Relaxed crystal structures

Ta4Nb3W (P4/mmm), relaxed in r2SCAN:
{"group": "P4/mmm", "cell": {"a": 6.575, "c": 3.277}, "sites": [["Ta", "4j", 0.255, 0.255, 0], ["Nb", "1b", 0, 0, 0.5], ["Nb", "2e", 0, 0.5, 0.5], ["W", "1d", 0.5, 0.5, 0.5]]}

Ru2NbGe (I4/mmm), relaxed in r2SCAN:
{"group": "I4/mmm", "cell": {"a": 4.437, "c": 5.978}, "sites": [["Ru", "4d", 0, 0.5, 0.25], ["Nb", "2a", 0, 0, 0], ["Ge", "2b", 0, 0, 0.5]]}

TiNb4Mo3 (Im-3m), relaxed in r2SCAN:
{"group": "Im-3m", "cell": {"a": 6.455}, "sites": [["Ti", "2a", 0, 0, 0], ["Mo", "6b", 0, 0.5, 0.5], ["Nb", "8c", 0.25, 0.25, 0.25]]}
